Relaxed structures: Fm-3m RbCl(100) on I4/mmm Ca4Sb2O(001)

5 cells of RbCl(100) on 5 of Ca4Sb2O(001), with [03-1] along [2-10]; the film is strained by +1.0% and +1.0% in the plane and +0.0% along its normal. The learned potential PET-MAD placed the film on the substrate, for up to three pairs of terminations. DFT then relaxed up to 6 Å on each side of the interface, with the rest of the substrate held and the rest of the film rigid, and the same atoms of each slab alone.

The interface (60 Ca, 30 Cl, 15 O, 30 Rb and 30 Sb atoms), relaxed in r2SCAN+rVV10:
165
Lattice="4.679 9.358 0 -9.358 4.679 0 0 0 56" pbc="T T F"
Ca 0 0 7.46
Ca -4.679 4.679 7.46
Ca 0 4.679 7.46
Ca -4.679 9.357 7.46
Ca 0 9.357 7.46
Sb -2.343 2.341 7.696
Sb -7.022 7.02 7.696
Sb -2.343 7.02 7.696
Sb 2.336 7.02 7.696
Sb -2.343 11.699 7.696
O -4.679 4.677 9.929
O 0 4.677 9.929
O -4.679 9.356 9.929
O 0 9.356 9.929
O 4.679 9.356 9.929
Ca -4.678 2.338 9.987
Ca 0.001 2.338 9.987
Ca -7.02 4.676 9.985
Ca -2.341 4.676 9.985
Ca 2.338 4.676 9.985
Ca -4.678 7.017 9.987
Ca 0.001 7.017 9.987
Ca -2.341 9.355 9.985
Ca 2.338 9.355 9.985
Ca -4.678 11.696 9.987
Sb -2.34 2.34 12.253
Sb -7.018 7.019 12.253
Sb -2.339 7.019 12.253
Sb 2.34 7.019 12.253
Sb -2.34 11.697 12.253
Ca 0 0 12.675
Ca -4.679 4.679 12.675
Ca 0 4.679 12.675
Ca -4.679 9.358 12.675
Ca 0 9.358 12.675
Ca -2.34 2.34 15.43
Ca -7.018 7.019 15.43
Ca -2.339 7.019 15.43
Ca 2.34 7.019 15.43
Ca -2.34 11.697 15.43
Sb 0 0 15.852
Sb -4.679 4.679 15.852
Sb 0 4.679 15.852
Sb -4.679 9.358 15.852
Sb 0 9.358 15.852
Ca -4.679 2.339 18.116
O -2.34 2.34 18.116
Ca 0 2.34 18.116
Ca -7.018 4.679 18.116
Ca -2.34 4.679 18.116
Ca 2.339 4.679 18.116
O -7.018 7.019 18.116
Ca -4.679 7.019 18.116
O -2.339 7.019 18.116
Ca 0 7.018 18.116
O 2.34 7.019 18.116
Ca -2.34 9.358 18.116
Ca 2.339 9.358 18.116
Ca -4.679 11.697 18.116
O -2.34 11.697 18.116
Sb 0 0 20.38
Sb -4.679 4.679 20.38
Sb 0 4.679 20.38
Sb -4.679 9.358 20.38
Sb 0 9.358 20.38
Ca -2.34 2.34 20.802
Ca -7.018 7.019 20.802
Ca -2.339 7.019 20.802
Ca 2.34 7.019 20.802
Ca -2.34 11.697 20.802
Ca 0 0 23.556
Ca -4.679 4.679 23.556
Ca 0 4.679 23.556
Ca -4.679 9.358 23.556
Ca 0 9.358 23.556
Sb -2.34 2.34 23.978
Sb -7.018 7.019 23.978
Sb -2.339 7.019 23.978
Sb 2.34 7.019 23.978
Sb -2.34 11.697 23.978
Ca -7.043 4.683 26.247
O 0.006 4.687 26.161
Ca 2.301 4.677 26.229
Ca -4.682 7.003 26.189
Ca -2.314 9.362 26.198
Ca -4.693 11.723 26.219
O 0 -0.001 26.252
Ca -0.012 2.342 26.304
O -4.675 4.679 26.335
Ca -2.295 4.661 26.261
Ca 0.014 7.019 26.264
O -4.677 9.35 26.286
O -0.01 9.356 26.27
Ca 2.336 9.368 26.308
Ca 0.018 11.683 26.265
Sb -7.03 7.038 28.55
Sb -2.35 7.002 28.502
Sb -2.352 11.703 28.502
Sb -2.33 2.323 28.608
Sb 2.372 7.026 28.555
Ca -4.652 9.312 28.605
Ca -4.659 4.727 28.707
Ca -0.19 9.377 28.968
Ca -4.638 13.938 28.96
Ca 0.097 4.79 29.098
Cl 0.777 5.489 31.846
Cl -1.195 9.445 31.773
Cl -4.407 13.28 31.835
Rb -5.845 3.34 32.134
Rb 1.889 9.263 32.118
Rb -5.32 10.044 32.066
Rb 0.68 2.377 32.187
Rb -2.284 6.353 32.193
Cl -5.432 6.709 32.328
Cl -2.607 3.122 32.48
Rb 1.067 5.715 35.331
Rb -1.633 9.499 35.299
Cl -4.964 10.012 35.283
Cl 0.672 2.458 35.444
Cl -5.933 3.382 35.415
Cl 1.636 8.979 35.364
Rb -4.466 13.259 35.386
Rb -2.622 2.98 35.535
Cl -2.133 6.289 35.47
Rb -5.406 6.676 35.47
Rb 0.66 2.472 38.683
Cl -2.615 2.94 38.683
Rb -5.891 3.408 38.683
Cl 1.128 5.747 38.683
Rb -2.148 6.215 38.683
Cl -5.423 6.683 38.683
Rb 1.595 9.023 38.683
Cl -1.68 9.491 38.683
Rb -4.955 9.959 38.683
Cl -4.487 13.234 38.683
Cl 0.66 2.472 41.962
Rb -2.615 2.94 41.962
Cl -5.891 3.408 41.962
Rb 1.128 5.747 41.962
Cl -2.148 6.215 41.962
Rb -5.423 6.683 41.962
Cl 1.595 9.023 41.962
Rb -1.68 9.491 41.962
Cl -4.955 9.959 41.962
Rb -4.487 13.234 41.962
Rb 0.672 2.481 45.244
Cl -2.62 2.939 45.249
Rb -5.878 3.416 45.244
Cl 1.123 5.746 45.249
Rb -2.135 6.224 45.244
Cl -5.427 6.682 45.249
Rb 1.608 9.031 45.244
Cl -1.684 9.489 45.249
Rb -4.943 9.967 45.244
Cl -4.491 13.233 45.249
Cl 0.661 2.47 48.507
Rb -2.614 2.94 48.503
Cl -5.89 3.406 48.507
Rb 1.129 5.747 48.503
Cl -2.147 6.213 48.507
Rb -5.421 6.683 48.503
Cl 1.596 9.021 48.507
Rb -1.678 9.491 48.503
Cl -4.954 9.956 48.507
Rb -4.486 13.234 48.503

The strained slab of Fm-3m RbCl(100) alone (30 Cl and 30 Rb atoms), relaxed in r2SCAN+rVV10:
60
Lattice="4.679 9.358 0 -9.358 4.679 0 0 0 30.24" pbc="T T F"
Rb 0.654 2.475 6.947
Cl -2.618 2.947 6.94
Cl 1.114 5.751 6.938
Rb -2.153 6.218 6.948
Cl -5.431 6.687 6.938
Cl -1.686 9.496 6.94
Rb -4.958 9.961 6.948
Cl -4.491 13.243 6.944
Rb -5.891 3.409 6.956
Rb 1.588 9.028 6.951
Cl 0.671 2.465 10.194
Rb -2.599 2.933 10.193
Cl -5.884 3.402 10.194
Rb 1.134 5.743 10.195
Cl -2.144 6.21 10.19
Rb -5.411 6.675 10.195
Cl 1.595 9.02 10.191
Rb -1.678 9.486 10.195
Cl -4.956 9.956 10.183
Rb -4.48 13.226 10.196
Rb 0.653 2.454 13.479
Cl -2.622 2.922 13.479
Rb -5.898 3.39 13.479
Cl 1.121 5.729 13.479
Rb -2.155 6.197 13.479
Cl -5.43 6.665 13.479
Rb 1.589 9.005 13.479
Cl -1.687 9.473 13.479
Rb -4.962 9.94 13.479
Cl -4.494 13.216 13.479
Cl 0.653 2.454 16.757
Rb -2.622 2.922 16.757
Cl -5.898 3.39 16.757
Rb 1.121 5.729 16.757
Cl -2.155 6.197 16.757
Rb -5.43 6.665 16.757
Cl 1.589 9.005 16.757
Rb -1.687 9.473 16.757
Cl -4.962 9.94 16.757
Rb -4.494 13.216 16.757
Rb 0.665 2.462 20.039
Cl -2.627 2.921 20.044
Rb -5.885 3.398 20.039
Cl 1.116 5.728 20.044
Rb -2.142 6.206 20.039
Cl -5.434 6.664 20.044
Rb 1.601 9.013 20.039
Cl -1.691 9.471 20.044
Rb -4.95 9.949 20.039
Cl -4.498 13.215 20.044
Cl 0.654 2.452 23.302
Rb -2.621 2.922 23.299
Cl -5.897 3.388 23.302
Rb 1.122 5.729 23.299
Cl -2.154 6.195 23.302
Rb -5.428 6.665 23.299
Cl 1.589 9.002 23.302
Rb -1.685 9.472 23.299
Cl -4.961 9.938 23.302
Rb -4.492 13.216 23.299
